Relaxed structures: Pbam Bi2Al4O9(010) on Pnnm OsSb2(010)

2 cells of Bi2Al4O9(010) on 5 of OsSb2(010), with [001] along [100]; the film is strained by +4.8% and +4.8% in the plane and −3.6% along its normal. The learned potential PET-MAD placed the film on the substrate, for up to three pairs of terminations. DFT then relaxed up to 6 Å on each side of the interface, with the rest of the substrate held and the rest of the film rigid, and the same atoms of each slab alone.

The interface (40 Al, 20 Bi, 90 O, 35 Os and 70 Sb atoms), relaxed in r2SCAN+rVV10:
255
Lattice="0 5.95 0 -16.1279 0 0 0 0 57.6" pbc="T T F"
Sb -14.519 4.148 6.627
Sb -11.293 4.148 6.627
Sb -8.068 4.148 6.627
Sb -4.842 4.148 6.627
Sb -1.617 4.148 6.627
Os -12.904 5.864 7.863
Os -9.679 5.864 7.863
Os -6.453 5.864 7.863
Os -3.227 5.864 7.863
Os -0.002 5.864 7.863
Sb -14.517 1.901 8.582
Sb -11.291 1.901 8.582
Sb -8.066 1.901 8.582
Sb -4.84 1.901 8.582
Sb -1.615 1.901 8.582
Sb -12.904 4.85 10.158
Sb -9.679 4.85 10.158
Sb -6.453 4.85 10.158
Sb -3.228 4.85 10.158
Sb -0.002 4.85 10.158
Os -14.518 2.957 11.061
Os -11.293 2.957 11.061
Os -8.067 2.957 11.061
Os -4.841 2.957 11.061
Os -1.616 2.957 11.061
Sb -12.902 1.079 12.015
Sb -9.677 1.079 12.015
Sb -6.451 1.079 12.015
Sb -3.226 1.079 12.015
Sb 0 1.079 12.015
Sb -14.515 4.054 13.47
Sb -11.29 4.054 13.47
Sb -8.064 4.054 13.47
Sb -4.838 4.054 13.47
Sb -1.613 4.054 13.47
Os -12.902 0 14.418
Os -9.677 0 14.418
Os -6.451 0 14.418
Os -3.226 0 14.418
Os 0 0 14.418
Sb -14.515 1.896 15.366
Sb -11.29 1.896 15.366
Sb -8.064 1.896 15.366
Sb -4.838 1.896 15.366
Sb -1.613 1.896 15.366
Sb -12.902 4.871 16.822
Sb -9.677 4.871 16.822
Sb -6.451 4.871 16.822
Sb -3.226 4.871 16.822
Sb 0 4.871 16.822
Os -14.515 2.975 17.77
Os -11.29 2.975 17.77
Os -8.064 2.975 17.77
Os -4.838 2.975 17.77
Os -1.613 2.975 17.77
Sb -12.902 1.079 18.718
Sb -9.677 1.079 18.718
Sb -6.451 1.079 18.718
Sb -3.226 1.079 18.718
Sb 0 1.079 18.718
Sb -14.515 4.054 20.173
Sb -11.29 4.054 20.173
Sb -8.064 4.054 20.173
Sb -4.838 4.054 20.173
Sb -1.613 4.054 20.173
Os -12.902 0 21.121
Os -9.677 0 21.121
Os -6.451 0 21.121
Os -3.226 0 21.121
Os 0 0 21.121
Sb -14.515 1.896 22.07
Sb -11.29 1.896 22.07
Sb -8.064 1.896 22.07
Sb -4.838 1.896 22.07
Sb -1.613 1.896 22.07
Sb -12.902 4.871 23.525
Sb -9.677 4.871 23.525
Sb -6.451 4.871 23.525
Sb -3.226 4.871 23.525
Sb 0 4.871 23.525
Os -14.508 3.006 24.538
Os -11.267 2.983 24.453
Os -8.047 2.979 24.474
Os -4.839 2.985 24.471
Os -1.641 2.991 24.477
Sb -12.866 1.103 25.426
Sb -9.66 1.087 25.387
Sb -6.47 1.091 25.37
Sb -3.216 1.101 25.392
Sb -0.023 1.103 25.444
Sb -11.169 4.05 26.842
Sb -4.872 4.247 26.751
Sb -8.052 4.004 26.943
Sb -1.669 4.046 26.918
Sb -14.538 4.296 27.026
Os -9.539 0.08 27.687
Os -6.536 0.087 27.702
Os -12.49 0.079 27.779
Os -3.265 0.123 27.79
Os -0.406 0.153 27.771
Sb -4.946 1.958 28.432
Sb -14.465 1.661 28.511
Sb -11.065 1.957 28.829
Sb -8.066 1.843 29.031
Sb -1.724 1.982 29.057
Bi -4.172 4.743 30.143
Bi -12.78 4.549 30.174
O -5.245 2.683 30.322
O -13.954 2.513 30.378
O -5.586 5.881 31.096
O -13.911 5.752 31.434
Al -5.215 1.529 31.715
Al -13.455 1.463 31.764
O -11.562 4.468 32.049
O -11.647 1.534 32.062
O -3.45 1.547 32.129
O -3.407 4.516 32.147
Al -10.69 0.118 32.888
Al -10.659 3.003 32.865
Al -2.513 3.018 32.944
Al -2.53 0.138 32.979
O -6.323 1.955 32.979
O -14.368 2.033 33.125
O -9.439 1.592 33.226
O -1.331 1.598 33.337
O -9.556 4.575 33.252
O -1.425 4.577 33.342
Bi -13.326 4.441 33.945
Al -7.761 1.677 33.954
Bi -5.222 4.49 33.964
Al -15.803 1.685 34.056
O -11.712 0.101 34.403
O -3.638 0.108 34.44
O -11.672 3.034 34.401
O -3.613 3.053 34.427
O -15.676 0.172 35.043
O -7.606 0.181 34.992
O -15.771 3.114 35.132
O -7.677 3.102 35.063
Bi -9.145 4.643 35.361
Al -11.903 1.572 35.45
Al -3.844 1.587 35.471
Bi -1.085 4.653 35.458
O -13.589 1.616 36.016
O -5.527 1.618 36.014
O -13.618 4.572 36.09
O -5.554 4.577 36.077
Al -14.676 0.21 36.686
Al -6.612 0.21 36.686
O -10.65 1.614 36.682
O -2.586 1.614 36.682
Al -14.685 3.023 36.682
Al -6.621 3.023 36.682
O -15.757 4.591 37.244
O -7.693 4.591 37.244
O -15.775 1.619 37.373
O -7.711 1.619 37.373
Al -9.418 1.611 37.932
Al -1.354 1.611 37.932
Bi -12.115 4.602 37.903
Bi -4.051 4.602 37.903
O -13.626 0.14 38.312
O -5.562 0.14 38.312
O -13.634 3.094 38.299
O -5.57 3.094 38.299
O -9.597 0.135 38.965
O -1.533 0.135 38.965
O -9.607 3.086 38.965
O -1.543 3.086 38.965
Al -13.451 1.622 39.336
Al -5.387 1.622 39.336
Bi -8.087 4.593 39.367
Bi -0.023 4.593 39.367
O -11.741 1.623 39.884
O -3.677 1.623 39.884
O -11.717 4.593 40.026
O -3.654 4.593 40.026
Al -10.648 0.219 40.587
Al -2.584 0.219 40.587
O -14.685 1.624 40.585
O -6.621 1.624 40.585
Al -10.653 3.023 40.585
Al -2.589 3.023 40.585
O -9.585 4.602 41.145
O -1.52 4.602 41.145
O -9.559 1.621 41.285
O -1.495 1.621 41.285
Al -15.915 1.621 41.838
Al -7.851 1.621 41.838
Bi -13.213 4.59 41.808
Bi -5.149 4.59 41.808
O -11.696 0.148 42.206
O -3.632 0.148 42.206
O -11.704 3.098 42.211
O -3.64 3.098 42.211
O -15.729 0.153 42.879
O -7.665 0.153 42.879
O -15.738 3.098 42.868
O -7.674 3.098 42.868
Al -11.884 1.62 43.242
Al -3.82 1.62 43.242
Bi -9.182 4.59 43.268
Bi -1.118 4.59 43.268
O -13.592 1.616 43.796
O -5.529 1.616 43.796
O -13.606 4.594 43.933
O -5.542 4.594 43.933
Al -14.676 0.21 44.495
Al -6.612 0.21 44.495
O -10.65 1.614 44.491
O -2.586 1.614 44.491
Al -14.685 3.023 44.491
Al -6.621 3.023 44.491
O -15.757 4.591 45.052
O -7.693 4.591 45.052
O -15.776 1.61 45.159
O -7.712 1.61 45.159
Al -9.396 1.653 45.719
Al -1.333 1.653 45.719
Bi -12.146 4.526 45.747
Bi -4.082 4.526 45.747
O -13.615 0.11 46.067
O -5.551 0.11 46.067
O -13.7 3.06 46.151
O -5.636 3.06 46.151
O -9.627 0.179 46.765
O -1.563 0.179 46.765
O -9.6 3.12 46.768
O -1.536 3.12 46.768
Al -13.576 1.545 47.155
Al -5.512 1.545 47.155
Bi -16.032 4.729 47.202
Bi -7.968 4.729 47.202
O -11.914 1.628 47.881
O -3.85 1.628 47.881
O -11.771 4.605 47.862
O -3.707 4.605 47.862
O -15.041 1.2 48.05
O -6.977 1.2 48.05
Al -10.67 3.091 48.246
Al -2.606 3.091 48.246
Al -10.701 0.212 48.263
Al -2.637 0.212 48.263
O -9.786 1.663 49.102
O -1.722 1.663 49.102
O -9.84 4.678 49.152
O -1.776 4.678 49.152
Al -16.037 1.608 49.435
Al -7.974 1.608 49.435
O -15.581 3.251 49.865
O -7.517 3.251 49.865
O -15.841 0.349 50.634
O -7.777 0.349 50.634
Bi -8.683 4.529 50.946
Bi -0.619 4.529 50.946

The strained slab of Pbam Bi2Al4O9(010) alone (40 Al, 20 Bi and 90 O atoms), relaxed in r2SCAN+rVV10:
150
Lattice="0 5.95 0 -16.1279 0 0 0 0 34.56" pbc="T T F"
Bi -12.583 4.599 6.922
Bi -4.518 4.681 6.921
O -13.513 0.401 7.251
O -5.449 2.93 7.252
O -5.699 0.012 7.981
O -13.765 3.319 7.982
Al -13.307 1.679 8.431
Al -5.242 1.652 8.431
O -3.384 4.534 8.721
O -11.45 4.748 8.721
O -3.429 1.591 8.756
O -11.494 1.742 8.756
Al -2.544 0.165 9.625
Al -10.579 0.296 9.592
Al -2.515 3.036 9.593
Al -10.608 3.167 9.627
O -14.302 1.267 9.817
O -6.238 2.06 9.817
O -1.304 1.614 9.984
O -9.368 1.717 9.984
O -1.441 4.595 9.996
O -9.506 4.686 9.996
Bi -5.241 4.483 10.644
Bi -13.307 4.803 10.644
Al -15.771 1.578 10.716
Al -7.707 1.751 10.716
O -3.616 0.139 11.102
O -11.653 0.257 11.088
O -3.589 3.076 11.09
O -11.68 3.193 11.104
O -7.59 0.236 11.719
O -15.655 3.095 11.717
O -15.733 0.151 11.804
O -7.67 3.18 11.802
Al -3.82 1.61 12.145
Al -11.884 1.721 12.146
Bi -1.069 4.562 12.111
Bi -9.133 4.721 12.111
O -13.567 1.666 12.716
O -5.502 1.662 12.716
O -5.534 4.616 12.77
O -13.597 4.671 12.77
Al -14.657 0.258 13.381
Al -6.593 0.258 13.381
O -10.631 1.661 13.377
O -2.567 1.661 13.377
Al -14.666 3.071 13.377
Al -6.602 3.071 13.377
O -15.738 4.638 13.939
O -7.674 4.638 13.939
O -15.756 1.666 14.068
O -7.692 1.666 14.068
Al -9.399 1.659 14.627
Al -1.335 1.659 14.627
Bi -12.096 4.65 14.598
Bi -4.032 4.65 14.598
O -13.607 0.188 15.007
O -5.543 0.188 15.007
O -13.615 3.142 14.994
O -5.551 3.142 14.994
O -9.578 0.183 15.66
O -1.514 0.183 15.66
O -9.588 3.133 15.66
O -1.524 3.133 15.66
Al -13.432 1.67 16.031
Al -5.368 1.67 16.031
Bi -8.068 4.64 16.062
Bi -0.004 4.64 16.062
O -11.722 1.671 16.579
O -3.658 1.671 16.579
O -11.698 4.641 16.721
O -3.635 4.641 16.721
Al -10.63 0.266 17.282
Al -2.566 0.266 17.282
O -14.666 1.671 17.28
O -6.602 1.671 17.28
Al -10.634 3.071 17.28
Al -2.57 3.071 17.28
O -9.566 4.65 17.84
O -1.502 4.65 17.84
O -9.54 1.669 17.98
O -1.476 1.669 17.98
Al -15.896 1.669 18.533
Al -7.832 1.669 18.533
Bi -13.194 4.637 18.503
Bi -5.13 4.637 18.503
O -11.677 0.196 18.901
O -3.613 0.196 18.901
O -11.685 3.146 18.905
O -3.622 3.146 18.905
O -15.71 0.201 19.574
O -7.646 0.201 19.574
O -15.719 3.146 19.563
O -7.655 3.146 19.563
Al -11.865 1.668 19.937
Al -3.801 1.668 19.937
Bi -9.163 4.638 19.963
Bi -1.099 4.638 19.963
O -13.574 1.663 20.491
O -5.51 1.663 20.491
O -13.587 4.642 20.628
O -5.523 4.642 20.628
Al -14.657 0.258 21.189
Al -6.593 0.258 21.189
O -10.631 1.661 21.186
O -2.567 1.661 21.186
Al -14.666 3.071 21.186
Al -6.602 3.071 21.186
O -15.738 4.638 21.747
O -7.674 4.638 21.747
O -15.757 1.657 21.854
O -7.693 1.657 21.854
Al -9.378 1.701 22.414
Al -1.314 1.701 22.414
Bi -12.127 4.573 22.442
Bi -4.063 4.573 22.442
O -13.596 0.157 22.762
O -5.532 0.157 22.762
O -13.681 3.108 22.846
O -5.617 3.108 22.846
O -9.608 0.227 23.46
O -1.544 0.227 23.46
O -9.581 3.167 23.463
O -1.517 3.167 23.463
Al -13.557 1.592 23.85
Al -5.493 1.592 23.85
Bi -16.013 4.776 23.897
Bi -7.949 4.776 23.897
O -11.895 1.676 24.576
O -3.831 1.676 24.576
O -11.752 4.652 24.557
O -3.688 4.652 24.557
O -15.022 1.248 24.745
O -6.958 1.248 24.745
Al -10.651 3.139 24.942
Al -2.587 3.139 24.942
Al -10.682 0.26 24.958
Al -2.618 0.26 24.958
O -9.767 1.711 25.797
O -1.703 1.711 25.797
O -9.821 4.725 25.847
O -1.757 4.725 25.847
Al -16.018 1.655 26.13
Al -7.955 1.655 26.13
O -15.562 3.298 26.56
O -7.498 3.298 26.56
O -15.822 0.397 27.329
O -7.758 0.397 27.329
Bi -8.664 4.577 27.641
Bi -0.6 4.577 27.641
